Relaxed surfaces of Tb2Pt9Ge3 (C2/c)

Miller indices refer to the conventional cell with roughly a = 13.4 Å, b = 7.8 Å, c = 10.1 Å, beta = 116.8°. A slab's termination, or an adsorbate's site, needn't be the most stable one. Unless it was free, the lattice is the bulk crystal's, which may come from another functional.

A (001) slab (12 Ge, 36 Pt and 8 Tb atoms), relaxed in r2SCAN with the first 31 atoms held:
56
Lattice="7.7592 0 0 -3.8532 6.7349 0 0 0 33.3748" pbc="T T F"
Pt 5.261 2.179 12.185
Pt 1.366 4.459 12.218
Pt -2.426 6.705 12.2
Ge 0.085 2.397 12.872
Ge 3.978 4.247 12.92
Ge 0.104 6.69 12.896
Pt 2.697 2.186 13.574
Pt -1.199 4.465 13.607
Pt 2.635 6.674 13.592
Pt 0.555 1.411 15.071
Tb 5.302 2.192 15.131
Pt 4.44 5.216 15.143
Tb 1.387 4.462 15.156
Pt -0.786 6.689 15.216
Pt 2.676 2.198 16.713
Pt -1.157 4.374 16.695
Pt 2.735 6.683 16.68
Ge 4.156 0.036 17.415
Ge 0.113 2.185 17.391
Ge 3.829 4.334 17.367
Pt 5.31 2.171 18.069
Pt 1.396 4.421 18.102
Pt -2.47 6.73 18.087
Pt 4.918 4.415 19.566
Pt -0.308 5.888 19.639
Tb 2.745 6.642 19.626
Tb 2.683 2.178 19.651
Pt -0.329 2.958 19.711
Pt 5.288 2.184 21.208
Pt 1.497 4.43 21.19
Pt -2.428 6.639 21.175
Pt 2.682 2.18 7.945
Pt -1.191 4.439 7.953
Ge -0.173 6.676 8.334
Ge 0.224 2.422 8.375
Ge 4.093 4.226 8.394
Pt 1.505 4.59 8.94
Pt -2.718 6.673 8.912
Pt 5.351 2.072 8.977
Pt -0.348 1.439 10.615
Pt 0.977 6.684 10.553
Tb 2.643 2.163 10.653
Tb -1.232 4.493 10.668
Pt 3.533 5.202 10.655
Ge 3.897 4.378 21.817
Ge 4.011 0.111 21.854
Ge 0.195 2.021 21.89
Pt 2.699 2.136 22.521
Pt 6.65 0.066 22.616
Pt -1.666 4.335 23.072
Pt 0.682 5.546 23.777
Pt 0.263 2.87 24.118
Pt 3.36 4.737 24.149
Tb 1.611 0.024 24.275
Tb 5.129 1.915 24.297
Pt 2.599 2.5 25.363

A (001) slab (12 Ge, 36 Pt and 8 Tb atoms), relaxed in r2SCAN with the first 28 atoms held:
56
Lattice="7.7592 0 0 -3.8532 6.7349 0 0 0 31.8958" pbc="T T F"
Pt 5.261 2.179 12.185
Pt 1.366 4.459 12.218
Pt -2.426 6.705 12.2
Ge 0.085 2.397 12.872
Ge 3.978 4.247 12.92
Ge 0.104 6.69 12.896
Pt 2.697 2.186 13.574
Pt -1.199 4.465 13.607
Pt 2.635 6.674 13.592
Pt 0.555 1.411 15.071
Tb 5.302 2.192 15.131
Pt 4.44 5.216 15.143
Tb 1.387 4.462 15.156
Pt -0.786 6.689 15.216
Pt 2.676 2.198 16.713
Pt -1.157 4.374 16.695
Pt 2.735 6.683 16.68
Ge 4.156 0.036 17.415
Ge 0.113 2.185 17.391
Ge 3.829 4.334 17.367
Pt 5.31 2.171 18.069
Pt 1.396 4.421 18.102
Pt -2.47 6.73 18.087
Pt 4.918 4.415 19.566
Pt -0.308 5.888 19.639
Tb 2.745 6.642 19.626
Tb 2.683 2.178 19.651
Pt -0.329 2.958 19.711
Pt 2.599 2.182 7.922
Pt -1.275 4.447 7.933
Pt 2.951 6.705 8.246
Ge 0.105 2.354 8.261
Ge 3.979 4.297 8.296
Ge 0.018 6.686 8.269
Pt 1.381 4.522 8.93
Pt 5.238 2.14 8.974
Pt -2.353 6.683 9.284
Pt -0.361 1.463 10.629
Tb 2.666 2.232 10.65
Pt 0.971 6.685 10.597
Tb -1.196 4.424 10.666
Pt 3.522 5.182 10.669
Pt 1.534 4.439 21.107
Pt 5.304 2.214 21.248
Pt -2.415 6.595 21.225
Ge 4.047 0.116 21.835
Ge 3.925 4.405 21.835
Ge 0.167 1.938 21.865
Pt 2.766 2.076 22.683
Pt 2.79 6.72 22.686
Pt -1.495 4.403 22.925
Pt 0.598 3.043 23.918
Pt 0.601 5.785 23.92
Pt 3.101 4.392 24.099
Tb 5.285 2.133 24.175
Tb -2.448 6.679 24.165

A (20-1) slab (24 Ge, 72 Pt and 16 Tb atoms), relaxed in r2SCAN with the first 42 atoms held:
112
Lattice="10.0358 0 0 -3.9959 14.352 0 0 0 28.427" pbc="T T F"
Tb 5.601 1.147 12.017
Tb -1.415 8.323 12.017
Pt 0.643 1.356 12.38
Pt -1.068 5.359 12.427
Pt 3.662 8.532 12.38
Pt 1.952 12.535 12.427
Ge 8.607 2.713 12.583
Ge 1.591 9.889 12.583
Pt 8.246 0.068 12.739
Pt 1.23 7.244 12.739
Pt 6.535 4.07 12.785
Pt -0.481 11.246 12.785
Tb 1.576 4.279 13.148
Tb 4.596 11.455 13.148
Pt 3.956 6.033 13.545
Pt -3.06 13.209 13.545
Ge 2.656 1.178 13.774
Ge 5.676 8.354 13.774
Pt 4.199 3.161 13.856
Pt -2.817 10.337 13.856
Pt 7.272 6.521 14.214
Pt 0.256 13.697 14.214
Pt 7.017 1.975 14.571
Pt 0.001 9.151 14.571
Ge -0.338 6.662 14.653
Ge 2.682 13.838 14.653
Pt -0.795 3.809 14.882
Pt 2.225 10.985 14.882
Tb 9.65 0.881 15.279
Tb 2.635 8.057 15.279
Pt 6.034 4.281 15.642
Pt -0.982 11.457 15.642
Pt 1.976 2.706 15.688
Pt 4.996 9.882 15.688
Ge 3.616 4.814 15.844
Ge 6.636 11.99 15.844
Pt 1.197 5.346 16.047
Pt 5.255 6.921 16
Pt 4.217 12.522 16.047
Pt -1.761 14.097 16
Tb 4.597 1.57 16.41
Tb -2.419 8.746 16.41
Pt 7.487 2.264 7.929
Ge -0.209 2.602 7.938
Pt 0.103 5.015 8.169
Pt 2.966 11.991 8.203
Ge 2.573 9.534 8.25
Pt 2.009 7.125 8.747
Pt 4.924 14.17 8.691
Tb 2.63 3.93 8.832
Tb 5.608 11.115 8.846
Pt 6.061 0.142 9.024
Pt -0.866 7.398 9.074
Ge 3.631 0.502 9.329
Pt 1.218 1.206 9.346
Pt 4.974 5.721 9.293
Ge 6.751 7.658 9.339
Pt -2.096 12.927 9.274
Pt 5.215 2.713 9.36
Pt 4.378 8.352 9.446
Pt -1.788 9.948 9.494
Tb 7.61 4.607 9.719
Tb 0.53 11.883 9.799
Pt 0.881 9.134 10.268
Pt 7.953 1.735 10.461
Ge 0.516 5.92 10.516
Ge 3.495 13.092 10.498
Pt 0.224 3.427 10.623
Pt 3.267 10.584 10.652
Pt 2.933 6.039 11.04
Pt 5.926 13.239 11.021
Pt 2.973 2.267 11.262
Ge 4.585 4.21 11.302
Pt 5.984 9.457 11.332
Ge -2.464 11.432 11.346
Pt 6.321 6.584 11.651
Pt -0.762 13.78 11.676
Pt 7.992 5.866 16.773
Pt 1.013 13.053 16.755
Pt 7.249 0.502 17.127
Ge 7.503 3.004 17.137
Pt 0.221 7.623 17.133
Ge 0.528 10.15 17.073
Pt -0.073 3.088 17.395
Pt 2.977 10.252 17.394
Pt 2.969 6.483 17.805
Pt 5.962 13.684 17.776
Ge 1.544 1.258 17.922
Ge 4.558 8.429 17.918
Pt 3.389 3.663 17.968
Pt 6.573 10.95 18.153
Tb -1.255 12.63 18.621
Tb 5.686 5.428 18.712
Pt -1.016 9.632 18.928
Pt 3.614 12.9 18.988
Pt 6.002 2.386 19.073
Pt 0.658 5.671 19.073
Ge -1.529 6.928 19.086
Pt 1.324 11.475 19.131
Ge 1.458 14.09 19.096
Pt 8.333 4.329 19.151
Pt 6.588 8.465 19.339
Pt 3.532 1.226 19.421
Tb 8.698 1.374 19.6
Tb 1.649 8.565 19.571
Pt 1.308 3.037 19.719
Pt 4.38 10.347 19.698
Pt 1.137 0.092 20.226
Ge 5.708 12.437 20.192
Pt 4.19 7.512 20.255
Pt 4.089 3.722 20.497
Ge 2.663 5.61 20.475

A (11-2) slab (18 Ge, 54 Pt and 12 Tb atoms), relaxed in r2SCAN with the first 32 atoms held:
84
Lattice="7.7592 0 0 3.7836 14.3576 0 0 0 28.0709" pbc="T T F"
Pt 3.232 6.905 11.715
Pt 9.166 8.979 11.947
Ge 5.892 12.695 11.907
Pt 4.502 4.317 12.031
Tb 3.192 1.551 12.223
Pt 8.324 13.223 12.425
Pt 6.245 0.971 12.705
Ge 1.89 4.592 12.711
Pt 7.045 10.62 12.734
Pt 6.654 7.933 12.972
Pt 7.066 5.192 13.11
Ge 9.608 11.034 13.271
Pt 8.365 2.519 13.433
Pt 4.803 14.135 13.571
Ge 5.783 3.119 13.832
Pt 9.187 6.739 13.838
Pt 4.411 11.448 13.808
Pt 3.132 8.846 14.117
Tb 4.48 6.159 14.32
Pt 3.171 3.394 14.511
Ge 5.564 9.374 14.635
Pt 10.05 13.09 14.596
Pt 4.441 0.806 14.827
Tb 7.037 12.444 15.038
Pt 8.337 9.763 15.185
Ge 1.91 1.23 15.38
Pt 7.025 7.054 15.575
Tb 8.325 4.373 15.722
Pt 7.138 1.654 15.932
Ge 2.039 7.444 16.124
Pt 5.312 3.728 16.164
Pt 4.432 13.424 16.248
Ge 6.059 3.614 7.828
Pt 8.242 9.545 7.997
Tb 7.137 6.731 8.187
Pt 8.386 4.077 8.413
Ge 5.828 9.887 8.461
Pt 7.127 1.525 8.641
Pt 2.286 6.229 8.807
Pt 3.26 10.445 8.791
Pt 10.623 13.118 9.022
Ge 1.812 1.78 9.111
Pt 4.524 7.812 9.162
Pt 4.8 5.059 9.286
Pt 4.362 2.363 9.352
Ge 9.788 8.481 9.557
Pt 5.311 12.008 9.613
Tb 8.402 11.466 10.045
Pt 6.952 14.186 9.969
Ge 5.552 0.372 10.272
Pt 2.379 3.89 10.416
Pt 7.011 8.625 10.368
Pt 8.188 5.954 10.703
Tb 7.041 3.28 10.847
Pt 0.58 0.508 10.955
Ge 5.701 6.501 11.127
Tb 4.389 9.689 11.424
Pt 10.877 12.353 11.56
Tb 3.146 10.607 16.468
Pt 4.423 7.92 16.592
Pt 3.203 5.35 16.923
Pt 6.172 9.963 16.94
Ge 9.633 13.606 16.967
Pt 2.843 2.661 17.106
Pt 7.006 14.284 17.334
Pt 8.324 11.58 17.566
Pt 8.639 8.738 17.816
Ge 5.735 12.172 17.852
Pt 5.456 1.321 18.096
Pt 8.315 6.048 18.07
Pt 7.172 3.391 18.188
Ge 5.688 5.324 18.254
Pt 6.128 7.656 18.569
Tb 0.652 0.73 18.734
Pt 10.698 12.344 18.876
Ge 1.645 3.905 18.972
Pt 4.323 9.74 19.084
Tb 3.158 7.101 19.184
Pt 3.2 1.712 19.572
Pt 3.93 4.336 19.599
Ge 9.632 10.175 19.629
Pt 7.159 10.224 19.7
Tb 8.006 13.28 19.873
Pt 5.32 12.193 20.141

A (11-1) slab (12 Ge, 36 Pt and 8 Tb atoms), relaxed in r2SCAN with the first 19 atoms held:
56
Lattice="7.7592 0 0 -0.0696 10.0355 0 0 0 26.7905" pbc="T T F"
Pt 4.441 4.929 11.713
Pt 5.312 8.142 11.698
Pt 3.192 9.963 11.723
Ge 5.824 0.528 12.036
Ge 1.91 5.546 12.036
Pt 0.628 1.13 12.349
Pt 6.266 2.95 12.374
Pt 7.138 6.163 12.359
Tb 3.254 2.55 13.047
Pt 2.8 7.624 13.067
Pt 0.649 3.948 13.733
Pt 7.038 8.933 13.723
Ge 1.711 9.63 13.972
Ge 5.796 4.482 14.235
Pt 4.554 0.179 14.306
Pt 3.213 5.194 14.345
Pt 5.333 6.905 14.355
Tb 0.627 6.581 15.036
Tb 7.098 1.518 15.069
Pt 3.352 1.927 7.854
Pt 4.345 6.988 7.866
Ge 5.807 2.444 8.021
Ge 1.904 7.552 8.168
Pt 1.359 10.014 8.33
Pt 0.561 2.709 8.535
Pt 7.106 8.202 8.473
Tb 3.206 4.512 9.032
Tb 4.304 9.525 8.981
Pt 6.799 0.659 9.635
Pt 0.675 5.857 9.642
Pt 6.267 4.211 9.692
Ge 5.838 6.605 9.798
Ge 2.138 1.511 10.129
Pt 4.548 2.213 10.434
Pt 3.119 7.128 10.41
Tb 0.571 8.506 11.02
Pt 1.026 3.503 11.063
Pt 2.382 1.185 15.736
Pt 4.529 2.991 15.7
Pt 3.14 7.914 15.743
Ge 1.94 3.651 15.88
Pt 7.155 4.137 16.236
Ge 5.878 8.543 16.155
Pt 0.554 9.169 16.301
Pt 4.938 0.675 17.094
Tb 4.39 5.517 17.234
Pt 1.441 5.197 17.803
Pt 7.087 7.014 17.86
Pt 0.263 2.108 18.044
Pt 2.927 2.753 18.045
Ge 2.013 7.555 18.042
Pt 4.447 8.265 18.199
Pt 2.105 10.02 18.302
Ge 5.337 2.561 18.554
Pt 6.654 4.518 18.762
Tb 7.061 9.684 18.87

A (10-1) slab (18 Ge, 54 Pt and 12 Tb atoms), relaxed in r2SCAN with the first 34 atoms held:
84
Lattice="7.7856 0 0 0 12.6428 0 0 0 29.207" pbc="T T F"
Pt 4.525 3.448 11.971
Pt 7.154 9.77 11.971
Pt 4.939 0.801 12.463
Ge 1.946 3.962 12.463
Pt 6.74 7.122 12.463
Ge 1.946 10.283 12.463
Pt 7.154 4.475 12.954
Pt 4.525 10.797 12.954
Pt 1.499 6.153 13.546
Pt 2.394 12.474 13.546
Pt 0.649 1.926 13.558
Pt 3.244 8.247 13.558
Ge 6.009 2.443 13.965
Ge 5.67 8.764 13.965
Tb 4.556 5.523 14.063
Tb 7.123 11.844 14.063
Pt 3.203 2.912 14.515
Pt 0.69 9.234 14.515
Pt 4.583 0.292 15.184
Pt 7.095 6.613 15.184
Tb 0.663 4.003 15.636
Tb 3.23 10.325 15.636
Ge 1.777 0.761 15.733
Ge 2.116 7.083 15.733
Pt 7.136 1.278 16.141
Pt 4.542 7.6 16.141
Pt 5.392 3.373 16.152
Pt 6.286 9.694 16.152
Pt 3.261 5.05 16.744
Pt 0.632 11.372 16.744
Pt 2.847 2.403 17.236
Ge 5.839 5.564 17.236
Pt 1.046 8.725 17.236
Ge 5.839 11.885 17.236
Ge 5.726 2.357 7.921
Ge 5.952 8.679 7.921
Pt 0.872 5.54 8.116
Pt 3.021 11.862 8.116
Pt 0.412 2.931 8.157
Pt 3.481 9.252 8.157
Pt 6.169 4.611 8.74
Pt 5.51 10.932 8.74
Pt 7.098 0.441 8.869
Ge 1.739 1.071 8.884
Pt 4.58 6.763 8.869
Ge 2.154 7.392 8.884
Tb 3.096 3.982 9.227
Tb 0.797 10.304 9.227
Pt 4.387 1.281 9.644
Pt 7.291 7.602 9.644
Pt 0.643 5.176 10.681
Pt 3.25 11.497 10.681
Tb 7.15 2.48 10.827
Tb 4.528 8.801 10.827
Ge 5.617 5.518 10.939
Ge 6.061 11.84 10.939
Pt 2.311 1.792 11.298
Pt 1.581 8.113 11.298
Pt 3.25 6 11.385
Pt 0.643 12.321 11.385
Pt 0.629 6.081 17.692
Pt 3.264 12.402 17.692
Pt 5.405 1.403 18.31
Pt 7.104 3.574 18.297
Pt 6.273 7.725 18.31
Pt 4.575 9.895 18.297
Ge 1.759 4.071 18.708
Ge 2.134 10.392 18.708
Tb 0.732 0.871 18.854
Tb 3.161 7.192 18.854
Pt 5.24 4.918 19.844
Pt 6.439 11.239 19.844
Pt 3.485 2.378 19.945
Pt 0.408 8.699 19.945
Ge 5.946 2.577 20.497
Ge 5.733 8.899 20.497
Tb 7.695 5.958 20.568
Tb 3.983 12.279 20.568
Pt 0.787 3.011 20.813
Pt 2.682 4.932 20.799
Pt 3.106 9.333 20.813
Pt 1.211 11.253 20.799
Pt 7.296 0.677 21.273
Pt 4.383 6.998 21.273

A (111) slab (18 Ge, 54 Pt and 12 Tb atoms), relaxed in r2SCAN with the first 33 atoms held:
84
Lattice="7.7592 0 0 -0.0169 12.728 0 0 0 29.6362" pbc="T T F"
Pt 6.245 7.714 11.929
Pt 0.648 6.022 12.432
Pt 3.213 12.421 12.447
Ge 5.634 5.518 12.88
Tb 4.489 2.379 12.974
Pt 1.019 8.706 13.021
Ge 5.796 12.09 13.087
Pt 0.649 11.445 13.435
Pt 3.202 5.061 13.462
Pt 1.476 2.889 13.567
Pt 6.266 9.839 13.948
Pt 7.094 1.283 14.08
Pt 4.541 7.667 14.053
Ge 1.947 0.638 14.428
Pt 6.723 4.022 14.494
Tb 3.254 10.349 14.541
Ge 2.108 7.21 14.635
Pt 4.529 0.307 15.068
Pt 7.094 6.706 15.083
Pt 1.497 5.014 15.586
Pt 3.302 2.887 15.654
Pt 0.628 9.236 15.666
Ge 5.833 2.384 16.136
Tb 4.55 5.557 16.109
Ge 5.824 8.748 16.136
Tb 7.098 11.938 16.163
Pt 0.604 1.881 16.618
Pt 3.262 8.26 16.606
Pt 2.392 12.481 16.686
Pt 7.136 4.461 17.204
Pt 4.554 10.789 17.189
Ge 1.781 10.286 17.637
Tb 0.635 7.146 17.731
Pt 7.13 7.715 7.875
Ge 1.725 0.81 8.308
Ge 1.799 7.355 8.268
Tb 0.554 10.401 8.371
Pt 4.904 4.185 8.506
Pt 4.395 6.822 8.513
Pt 7.172 0.326 8.895
Pt 5.421 10.895 9.039
Pt 2.35 5.123 9.105
Pt 3.136 9.287 9.231
Pt 0.773 2.874 9.387
Ge 5.652 8.589 9.622
Ge 6.051 2.449 9.719
Tb 7.091 5.607 9.72
Pt 2.92 11.998 9.686
Pt 3.446 1.981 9.779
Pt 0.624 8.321 10.381
Pt 5.331 0.332 10.871
Pt 4.379 4.426 11.035
Pt 7.266 10.962 10.963
Ge 1.855 4.101 11.349
Tb 3.208 7.155 11.285
Ge 1.981 10.348 11.339
Tb 0.749 0.848 11.396
Pt 7.076 3.505 11.814
Pt 4.444 9.8 11.821
Pt 5.011 0.67 17.75
Ge 1.936 4.15 17.877
Pt 4.574 3.412 18.201
Pt 7.143 9.852 18.235
Pt 5.425 7.72 18.337
Pt 2.39 1.878 18.667
Pt 3.256 6.058 18.747
Pt 0.769 12.364 18.831
Ge 5.806 5.423 19.053
Tb 7.161 2.429 19.304
Pt 2.981 8.953 19.307
Ge 5.93 12.007 19.613
Pt 0.981 5.154 20.022
Pt 4.436 1.254 20.326
Pt 5.452 9.771 20.336
Pt 3.22 11.449 20.3
Pt 7.335 7.663 20.443
Ge 2.051 7.272 20.849
Tb 0.685 10.31 20.838
Tb 3.458 3.932 20.92
Ge 2.028 0.899 21.016
Pt 4.542 7.001 21.01
Pt 7.323 0.45 21.243
Pt 6.388 4.984 21.291
Pt 0.69 2.996 21.652

A (021) slab (18 Ge, 54 Pt and 12 Tb atoms), relaxed in r2SCAN with the first 30 atoms held:
84
Lattice="10.0358 0 0 -2.9123 13.1044 0 0 0 25.9507" pbc="T T F"
Ge 2.602 4.151 11.116
Ge 0.596 12.769 11.262
Ge 1.501 8.283 11.408
Tb -1.444 10.034 11.542
Tb -0.439 5.622 11.552
Pt 3.515 9.654 11.716
Pt 3.014 12.517 11.774
Pt 8.192 3.016 12.125
Pt 7.176 7.414 12.127
Pt 6.221 11.717 12.172
Pt 3.168 1.839 12.692
Pt 1.179 10.634 12.722
Pt 2.181 6.234 12.751
Ge 6.624 4.868 12.883
Pt 4.198 4.417 12.982
Ge 5.587 9.325 13.048
Pt -0.148 1.128 13.115
Ge 7.462 0.678 13.214
Pt -1.044 12.416 13.346
Pt 0.882 3.706 13.405
Pt -0.042 8.015 13.375
Pt 4.952 6.933 13.925
Pt 5.894 2.529 13.972
Pt 3.997 11.236 13.969
Pt 8.159 6.133 14.323
Pt 7.658 8.996 14.38
Tb 1.577 13.028 14.545
Tb 2.581 8.616 14.555
Ge -0.364 10.367 14.688
Ge 0.542 5.881 14.835
Ge 4.382 1.944 7.815
Ge 3.661 6.889 7.965
Tb -0.616 12.611 8.125
Tb 1.291 3.755 8.175
Pt 6.241 3.389 8.349
Pt 5.933 6.21 8.409
Pt 7.369 0.956 8.832
Pt -0.018 1.197 8.83
Pt -0.83 5.575 8.775
Pt -1.816 10.089 8.818
Pt 3.902 4.436 9.007
Ge 8.535 3.2 9.185
Ge 6.505 11.84 9.177
Pt 2.06 13.059 9.208
Pt 3.031 8.842 9.254
Ge 7.522 7.682 9.508
Pt -0.043 8.122 9.482
Pt 4.158 11.378 9.465
Pt 1.832 6.196 9.601
Pt 0.768 10.694 9.614
Pt 2.788 1.822 9.824
Pt 5.889 9.433 10.382
Pt 7.003 4.993 10.493
Pt -1.843 12.97 10.809
Tb 5.61 2.284 10.933
Pt 0.493 2.854 10.868
Tb 4.535 6.837 10.96
Ge 1.467 1.341 15.007
Tb 6.721 11.804 14.964
Pt 3.533 2.692 15.229
Tb 8.477 3.217 15.154
Pt 2.978 5.664 15.269
Pt 7.196 0.381 15.7
Pt 5.298 9.241 15.755
Pt 1.241 3.715 16.271
Pt 0.26 8.018 16.432
Pt -0.695 12.483 16.478
Pt 1.179 10.563 16.606
Ge 3.648 11.076 16.558
Pt 7.052 7.311 16.652
Ge 4.687 6.825 16.847
Pt -2.003 10.003 16.821
Ge 5.492 2.351 16.855
Pt -0.937 5.565 16.881
Pt 0.016 1.009 16.995
Pt 6.662 4.616 17.205
Pt 4.838 0.01 17.316
Pt 4.013 4.355 17.282
Pt 2.951 8.598 17.264
Pt 5.86 11.742 17.429
Pt 7.763 2.128 17.698
Tb 2.637 1.765 17.922
Tb 1.726 6.112 17.901
Ge -0.371 3.517 18.228

A (201) slab (18 Ge, 54 Pt and 12 Tb atoms), relaxed in r2SCAN with the first 31 atoms held:
84
Lattice="7.7856 0 0 3.8928 14.3985 0 0 0 27.7328" pbc="T T F"
Ge 5.67 10.788 11.576
Pt 8.476 4.772 11.661
Pt 8.831 7.532 11.881
Pt 8.476 10.291 12.101
Ge 5.67 4.275 12.186
Pt 7.154 12.877 12.366
Tb 4.556 1.195 12.554
Pt 3.244 3.925 12.743
Pt 6.286 8.711 12.731
Ge 9.732 12.442 12.929
Pt 1.499 1.775 13.126
Pt 4.542 6.561 13.115
Tb 3.23 9.291 13.304
Pt 4.525 12.007 13.491
Ge 2.116 6.211 13.672
Pt 7.095 0.195 13.756
Pt 6.74 2.954 13.976
Pt 7.095 5.713 14.196
Ge 6.009 14.096 14.281
Pt 8.417 8.299 14.462
Tb 7.123 11.015 14.649
Pt 1.499 4.133 14.827
Pt 8.435 13.745 14.838
Ge 5.839 7.864 15.024
Pt 3.244 1.983 15.21
Pt 10.179 11.595 15.222
Tb 4.556 4.713 15.399
Pt 3.261 7.43 15.587
Ge 5.67 1.633 15.767
Pt 4.583 10.015 15.852
Pt 4.939 12.775 16.072
Pt 4.468 5.189 7.931
Pt 4.52 2.49 7.98
Ge 5.639 13.48 8.243
Pt 3.464 7.615 8.324
Tb 4.57 10.414 8.508
Ge 5.938 7.128 8.624
Pt 2.05 4.09 8.706
Pt 11.088 13.071 8.733
Tb 6.868 4.061 8.947
Pt 0.64 1.267 8.989
Pt 9.357 10.943 9.101
Ge 5.959 0.955 9.232
Pt 8.402 6.504 9.25
Pt 7.151 9.18 9.43
Pt 6.827 11.925 9.726
Pt 3.219 0.408 9.772
Ge 9.649 8.684 9.785
Pt 4.369 3.032 10.457
Tb 3.278 5.837 10.523
Pt 9.213 13.379 10.63
Ge 1.881 2.618 10.702
Pt 4.564 8.59 10.68
Pt 6.284 6.352 11.017
Pt 3.266 11.24 11.065
Tb 4.554 13.926 11.245
Pt 7.083 2.251 11.297
Pt 0.661 1.113 16.281
Ge 9.631 9.515 16.422
Pt 7.191 3.672 16.57
Tb 8.467 6.4 16.734
Pt 7.189 9.077 16.888
Pt 10.151 13.938 16.922
Ge 1.946 3.289 17.105
Pt 5.301 6.939 17.303
Pt 8.457 11.743 17.277
Tb 3.177 0.179 17.508
Pt 4.791 2.895 17.785
Ge 5.956 11.511 18.009
Pt 3.252 5.359 18.201
Pt 2.901 8.19 18.259
Ge 6.011 4.909 18.538
Pt 3.137 10.894 18.571
Pt 4.408 13.407 18.648
Pt 5.412 9.346 18.823
Tb 7.282 1.718 18.895
Pt 8.437 4.593 19.024
Pt 7.18 7.194 19.209
Pt 2.551 2.588 19.288
Ge 9.773 13.135 19.326
Tb 8.404 9.863 19.464
Pt 7.306 12.743 19.624
Pt 4.598 0.883 19.776
Ge 9.494 6.737 19.774
